Relaxed structures from a DFT study of these cases:
- the reaction Zr* + F* + Hacac(g) → Zr(acac)* + HF(g) at a top Zr atom (originally bonded to 6 F) on amorphous ZrF4
- the reaction Zr(acac)* + 3 F* → Zr vacancy + ZrF3(acac)(g) at a top Zr atom (originally bonded to 6 F) on amorphous ZrF4
- the reaction Zr* + 4 F* → Zr vacancy + ZrF4(g) at a top Zr atom (originally bonded to 6 F) on amorphous ZrF4
- the reaction Zr* + 4 F* + Hacac(g) → Zr vacancy + ZrF3(acac)(g) + HF(g) at a top Zr atom (originally bonded to 6 F) on amorphous ZrF4
- the reaction Zr* + F* + Sn(acac)2(g) → Zr(acac)* + SnF(acac)(g) at a top Zr atom (originally bonded to 6 F) on amorphous ZrF4
- the reaction Zr* + 4 F* + Sn(acac)2(g) → Zr vacancy + ZrF3(acac)(g) + SnF(acac)(g) at a top Zr atom (originally bonded to 6 F) on amorphous ZrF4
- a top Zr atom (originally bonded to 6 F) carrying 1 acac (the surface has 1 F fewer) on amorphous ZrF4

They can include metastable forms and reference structures, such as a clean host or a free molecule. Learned potentials proposed many of the starting structures, and made any amorphous part.

A slab (C5F83H7O2Zr21), relaxed in r2SCAN+rVV10 with the first 29 atoms held:
118
Lattice="11.8 0 0 0 11.8 0 0 0 32.5" pbc="T T F"
F 5.17 3.667 6
F 0.532 4.225 6.299
F 5.885 0.834 6.603
F 3.021 1.759 6.646
F 0.841 9.251 6.901
F 9.832 0.775 7.142
Zr 4.769 2.257 7.186
F 8.232 7.753 7.41
F 10.081 3.403 7.685
F 5.358 6.38 7.696
F 0.776 6.566 7.722
Zr 11.765 4.638 8.037
F 10.121 5.927 7.964
F 6.467 2.883 8.49
F 3.026 7.664 8.563
Zr 1.106 8.451 8.568
F 0.235 2.608 8.72
F 3.941 3.478 8.74
F 10.767 8.273 8.673
F 2.725 10.107 8.707
Zr 10.246 1.605 8.767
F 4.37 0.72 8.857
F 1.751 4.505 8.991
F 11.655 0.06 9.06
Zr 8.93 7.241 9.077
F 4.989 9.115 9.229
Zr 4.928 7.051 9.395
F 8.822 0.213 9.552
F 8.221 5.291 9.582
F 6.931 7.461 9.716
F 8.895 2.821 9.783
F 8.555 9.287 9.758
Zr 4.131 10.897 9.956
F 6.307 10.945 10.034
F 11.146 4.905 10.07
F 5.783 5.219 10.102
F 0.653 9.706 10.088
F 3.439 5.918 10.198
F 0.82 7.112 10.245
Zr 7.024 3.531 10.324
Zr 3.087 3.914 10.586
F 2.249 11.664 10.571
F 10.873 1.413 10.85
F 2.125 2.303 10.845
F 5.003 3.083 10.911
F 9.98 7.101 10.884
F 7.018 1.684 11.014
Zr 8.108 10.815 11.076
Zr 0.289 11.556 11.132
F 10.29 10.593 11.153
F 3.576 9.549 11.401
F 1.399 4.774 11.494
F 5.017 7.508 11.488
F 4.512 0.297 11.577
Zr 11.628 6.105 11.78
F 7.693 4.06 12.143
F 2.531 7.272 12.316
F 8.298 9.218 12.321
F 8.877 0.352 12.385
F 3.655 4.408 12.509
F 10.044 5.027 12.452
F 0.844 10.205 12.53
F 6.579 11.059 12.493
F 0.661 0.961 12.742
F 11.658 7.93 12.706
F 8.111 6.661 13.021
Zr 3.961 8.287 13.133
Zr 5.213 0.461 13.65
F 0.425 5.643 13.613
F 6.055 8.412 13.63
F 4.417 10.285 13.645
F 3.111 0.818 13.653
F 5.14 2.535 13.682
F 9.18 2.566 13.844
F 6.22 4.929 13.924
F 10.601 10.872 13.895
Zr 8.43 4.73 14.061
F 7.133 1.003 14.218
F 4.343 6.613 14.201
F 2.36 8.881 14.282
Zr 7.991 8.323 14.355
Zr 9.223 0.59 14.506
F 10.006 8.409 14.493
Zr 0.224 9.306 14.46
F 0.737 3.306 14.553
Zr 4.319 4.397 14.569
F 8.244 10.462 14.558
Zr 1.45 1.437 14.799
F 1.264 11.143 14.82
F 10.225 4.856 14.939
F 2.5 5.189 14.919
F 11.133 1.221 15.039
F 3.128 2.776 15.123
F 8.205 6.436 15.319
F 0.562 7.453 15.274
F 4.955 0.222 15.492
F 7.782 3.792 15.572
Zr 0.455 5.306 15.785
F 7.203 8.628 16.045
F 11.463 9.751 16.207
F 8.847 0.667 16.343
F 4.946 4.533 16.325
F 1.625 1.22 16.652
O 11.681 3.715 16.953
O 10.82 6.265 16.981
F 1.644 5.733 17.203
H 8.369 7.059 17.843
H 10.491 1.515 17.918
C 10.946 3.576 18.006
C 10.12 5.892 17.982
C 10.174 4.604 18.528
C 9.199 6.922 18.541
C 10.957 2.219 18.614
H 9.72 7.877 18.609
H 0.189 1.892 18.748
H 9.56 4.391 19.39
H 8.799 6.635 19.51
H 10.421 2.192 19.559

A slab (C5F83H7O2Zr21), relaxed in r2SCAN+rVV10 with the first 29 atoms held:
118
Lattice="11.8 0 0 0 11.8 0 0 0 32.5" pbc="T T F"
F 5.17 3.667 6
F 0.532 4.225 6.299
F 5.885 0.834 6.603
F 3.021 1.759 6.646
F 0.841 9.251 6.901
F 9.832 0.775 7.142
Zr 4.769 2.257 7.186
F 8.232 7.753 7.41
F 10.081 3.403 7.685
F 5.358 6.38 7.696
F 0.776 6.566 7.722
Zr 11.765 4.638 8.037
F 10.121 5.927 7.964
F 6.467 2.883 8.49
F 3.026 7.664 8.563
Zr 1.106 8.451 8.568
F 0.235 2.608 8.72
F 3.941 3.478 8.74
F 10.767 8.273 8.673
F 2.725 10.107 8.707
Zr 10.246 1.605 8.767
F 4.37 0.72 8.857
F 1.751 4.505 8.991
F 11.655 0.06 9.06
Zr 8.93 7.241 9.077
F 4.989 9.115 9.229
Zr 4.928 7.051 9.395
F 8.822 0.213 9.552
F 8.221 5.291 9.582
F 6.931 7.45 9.734
F 8.903 2.827 9.79
F 8.545 9.288 9.768
Zr 4.126 10.899 9.963
F 6.3 10.949 10.045
F 11.187 4.897 10.09
F 5.756 5.197 10.094
F 3.407 5.937 10.13
F 0.652 9.705 10.096
Zr 7.023 3.527 10.332
F 0.813 7.118 10.264
Zr 3.119 3.931 10.569
F 2.237 11.672 10.555
F 10.87 1.405 10.85
F 2.163 2.319 10.825
F 5.008 3.024 10.884
F 9.996 7.077 10.877
F 7.047 1.68 11.016
Zr 8.107 10.825 11.079
Zr 0.282 11.546 11.109
F 10.282 10.585 11.153
F 3.531 9.531 11.384
F 1.456 4.772 11.538
F 4.972 7.494 11.489
F 4.477 0.261 11.609
Zr 11.65 6.089 11.825
F 7.607 4.108 12.172
F 3.91 4.693 12.323
F 2.474 7.269 12.349
F 8.281 9.228 12.334
F 8.896 0.374 12.372
F 10.048 5.021 12.462
F 6.595 11.09 12.499
F 0.803 10.236 12.554
F 0.732 1.007 12.67
F 11.634 7.915 12.749
F 8.123 6.671 13.047
Zr 3.928 8.289 13.126
F 5.07 2.492 13.619
F 6.031 8.34 13.617
F 4.462 10.24 13.613
Zr 5.225 0.441 13.691
F 0.45 5.58 13.663
F 2.654 3.033 13.845
F 3.166 0.667 13.885
F 9.155 2.646 13.859
F 10.561 10.891 13.926
Zr 8.381 4.76 14.098
F 6.156 4.934 14.06
F 7.15 1.098 14.179
F 4.253 6.619 14.239
F 2.341 8.978 14.256
Zr 4.173 4.407 14.402
Zr 7.958 8.355 14.365
Zr 9.181 0.628 14.495
F 9.978 8.445 14.534
Zr 0.2 9.339 14.485
F 8.201 10.517 14.548
Zr 1.392 1.532 14.681
F 11.11 1.288 14.94
F 1.151 11.246 14.871
F 10.16 5.039 14.955
F 0.596 3.391 15.083
F 2.5 5.182 15.181
F 0.628 7.481 15.249
F 8.083 6.499 15.352
F 5.189 0.058 15.523
F 7.822 3.852 15.659
Zr 0.334 5.402 15.934
F 7.126 8.73 16.022
F 4.612 3.628 16.051
F 8.871 0.697 16.345
F 11.478 9.735 16.254
F 2.156 1.518 16.39
O 10.756 6.628 16.93
O 11.239 4.021 17.213
F 1.482 5.761 17.399
H 8.379 7.834 17.806
C 10.002 6.489 17.955
H 9.443 2.217 18.175
C 10.411 4.088 18.192
H 9.912 8.592 18.228
C 9.287 7.717 18.405
C 9.812 5.272 18.608
C 10.091 2.788 18.846
H 11.004 2.208 18.982
H 9.136 5.239 19.449
H 8.995 7.655 19.451
H 9.579 2.923 19.796

A slab (C5F83H7O2Zr21), relaxed in r2SCAN+rVV10 with the first 29 atoms held:
118
Lattice="11.8 0 0 0 11.8 0 0 0 32.5" pbc="T T F"
F 5.17 3.667 6
F 0.532 4.225 6.299
F 5.885 0.834 6.603
F 3.021 1.759 6.646
F 0.841 9.251 6.901
F 9.832 0.775 7.142
Zr 4.769 2.257 7.186
F 8.232 7.753 7.41
F 10.081 3.403 7.685
F 5.358 6.38 7.696
F 0.776 6.566 7.722
Zr 11.765 4.638 8.037
F 10.121 5.927 7.964
F 6.467 2.883 8.49
F 3.026 7.664 8.563
Zr 1.106 8.451 8.568
F 0.235 2.608 8.72
F 3.941 3.478 8.74
F 10.767 8.273 8.673
F 2.725 10.107 8.707
Zr 10.246 1.605 8.767
F 4.37 0.72 8.857
F 1.751 4.505 8.991
F 11.655 0.06 9.06
Zr 8.93 7.241 9.077
F 4.989 9.115 9.229
Zr 4.928 7.051 9.395
F 8.822 0.213 9.552
F 8.221 5.291 9.582
F 6.935 7.462 9.736
F 8.896 2.817 9.783
F 8.561 9.287 9.774
Zr 4.136 10.894 9.963
F 11.137 4.908 10.093
F 5.778 5.202 10.095
F 3.427 5.888 10.094
F 0.647 9.708 10.083
F 6.319 10.942 10.061
F 0.792 7.127 10.245
Zr 7.019 3.531 10.333
F 2.129 2.282 10.597
Zr 3.106 3.902 10.627
F 2.268 11.642 10.574
F 10.879 1.407 10.859
F 5.001 3.035 10.929
F 9.977 7.096 10.893
F 7.037 1.688 11.038
Zr 8.13 10.82 11.076
Zr 0.306 11.558 11.1
F 10.291 10.602 11.156
F 3.57 9.524 11.39
F 1.426 4.789 11.485
F 4.959 7.458 11.489
F 4.508 0.231 11.638
Zr 11.631 6.115 11.77
F 7.718 4.153 12.11
F 2.434 7.283 12.27
F 8.893 0.397 12.363
F 3.959 4.776 12.355
F 8.333 9.248 12.357
F 0.789 10.193 12.517
F 6.608 11.022 12.524
F 0.844 0.983 12.627
F 10.093 5.046 12.554
F 11.588 7.903 12.798
F 8.167 6.714 13.06
Zr 3.904 8.215 13.126
F 2.519 3.025 13.273
F 0.549 5.631 13.577
F 6.035 8.331 13.578
Zr 5.269 0.336 13.714
F 5.073 2.409 13.686
F 4.408 10.168 13.672
F 3.237 0.614 13.919
F 9.099 2.749 13.893
F 10.567 10.878 13.923
F 6.214 4.762 13.954
Zr 8.346 4.824 14.102
F 7.161 1.104 14.176
F 4.226 6.581 14.208
F 2.241 8.812 14.296
Zr 4.134 4.196 14.402
Zr 7.926 8.412 14.384
Zr 9.216 0.687 14.467
Zr 0.175 9.381 14.465
F 11.136 1.359 14.637
Zr 1.524 1.569 14.637
F 9.946 8.501 14.617
F 8.22 10.583 14.567
F 1.197 11.229 14.751
F 0.582 3.431 14.908
F 10.203 5.361 15.043
F 2.417 5.14 15.095
F 7.97 6.561 15.351
F 0.343 7.401 15.401
F 3.195 2.663 15.506
F 5.274 11.751 15.548
Zr 0.407 5.352 15.667
F 7.954 3.998 15.753
F 7.059 8.829 16.009
F 4.825 4.574 16.122
F 9.023 0.787 16.332
F 11.598 9.765 16.272
F 1.282 1.353 16.508
O 11.283 4.213 17.128
O 1.444 5.903 17.357
H 11.087 1.681 18.079
C 11.724 3.671 18.209
C 1.791 5.232 18.407
H 3.851 5.639 18.454
C 10.917 2.542 18.734
H 9.856 2.784 18.664
C 1.09 4.112 18.84
C 2.988 5.747 19.12
H 2.867 6.815 19.31
H 1.421 3.604 19.733
H 11.191 2.273 19.751
H 3.177 5.216 20.049

A slab (C5F83H7O2Zr21), relaxed in r2SCAN+rVV10 with the first 29 atoms held:
118
Lattice="11.8 0 0 0 11.8 0 0 0 32.5" pbc="T T F"
F 5.17 3.667 6
F 0.532 4.225 6.299
F 5.885 0.834 6.603
F 3.021 1.759 6.646
F 0.841 9.251 6.901
F 9.832 0.775 7.142
Zr 4.769 2.257 7.186
F 8.232 7.753 7.41
F 10.081 3.403 7.685
F 5.358 6.38 7.696
F 0.776 6.566 7.722
Zr 11.765 4.638 8.037
F 10.121 5.927 7.964
F 6.467 2.883 8.49
F 3.026 7.664 8.563
Zr 1.106 8.451 8.568
F 0.235 2.608 8.72
F 3.941 3.478 8.74
F 10.767 8.273 8.673
F 2.725 10.107 8.707
Zr 10.246 1.605 8.767
F 4.37 0.72 8.857
F 1.751 4.505 8.991
F 11.655 0.06 9.06
Zr 8.93 7.241 9.077
F 4.989 9.115 9.229
Zr 4.928 7.051 9.395
F 8.822 0.213 9.552
F 8.221 5.291 9.582
F 6.934 7.458 9.728
F 8.896 2.82 9.782
F 8.558 9.285 9.774
Zr 4.132 10.893 9.966
F 11.131 4.895 10.094
F 5.768 5.198 10.093
F 3.424 5.912 10.124
F 0.647 9.71 10.082
F 6.314 10.943 10.056
F 0.791 7.119 10.245
Zr 7.017 3.524 10.326
Zr 3.115 3.915 10.616
F 2.262 11.651 10.569
F 2.137 2.297 10.665
F 10.876 1.413 10.857
F 5.005 3.029 10.919
F 9.983 7.105 10.891
F 7.041 1.68 11.026
Zr 8.122 10.816 11.079
Zr 0.303 11.566 11.108
F 10.289 10.604 11.162
F 3.564 9.512 11.38
F 1.429 4.794 11.48
F 5.009 7.476 11.499
F 4.494 0.242 11.634
Zr 11.625 6.095 11.771
F 7.697 4.119 12.115
F 2.465 7.269 12.285
F 8.892 0.378 12.378
F 3.92 4.714 12.379
F 8.31 9.225 12.353
F 10.042 5.099 12.546
F 0.787 10.194 12.513
F 6.605 11.042 12.513
F 0.811 0.974 12.659
F 11.647 7.878 12.787
F 8.058 6.67 13.065
Zr 3.933 8.213 13.126
F 2.392 3.082 13.409
F 0.496 5.542 13.588
F 4.437 10.185 13.627
Zr 5.236 0.356 13.713
F 5.017 2.428 13.713
F 6.031 8.316 13.703
F 3.196 0.639 13.923
F 9.052 2.687 13.884
F 6.172 4.761 13.952
F 10.557 10.839 13.951
Zr 8.287 4.742 14.105
F 7.135 1.068 14.197
F 4.194 6.554 14.208
F 2.311 8.89 14.26
Zr 7.979 8.352 14.386
Zr 9.195 0.635 14.485
Zr 4.058 4.216 14.47
Zr 0.22 9.368 14.459
F 10.007 8.42 14.576
F 8.207 10.513 14.568
F 11.105 1.328 14.685
Zr 1.487 1.575 14.708
F 1.178 11.213 14.772
F 10.211 4.922 15.039
F 0.507 3.395 15.112
F 2.379 5.22 15.255
F 0.605 7.398 15.313
F 8.176 6.476 15.357
F 5.22 11.746 15.544
F 3.178 2.665 15.574
F 7.831 3.92 15.745
Zr 0.32 5.385 15.694
F 4.849 4.565 16.142
F 7.242 8.693 16.092
F 8.965 0.722 16.342
F 11.608 9.675 16.273
F 1.321 1.259 16.568
O 10.887 6.278 17.101
O 0.973 4.528 17.444
H 8.377 6.335 18.024
C 10.419 5.894 18.234
C 0.402 4.26 18.572
H 9.342 7.681 18.59
C 9.199 6.604 18.695
H 1.111 2.302 18.846
C 11.023 4.877 18.979
C 1.099 3.244 19.402
H 2.142 3.538 19.528
H 8.931 6.351 19.718
H 10.592 4.602 19.929
H 0.625 3.102 20.37
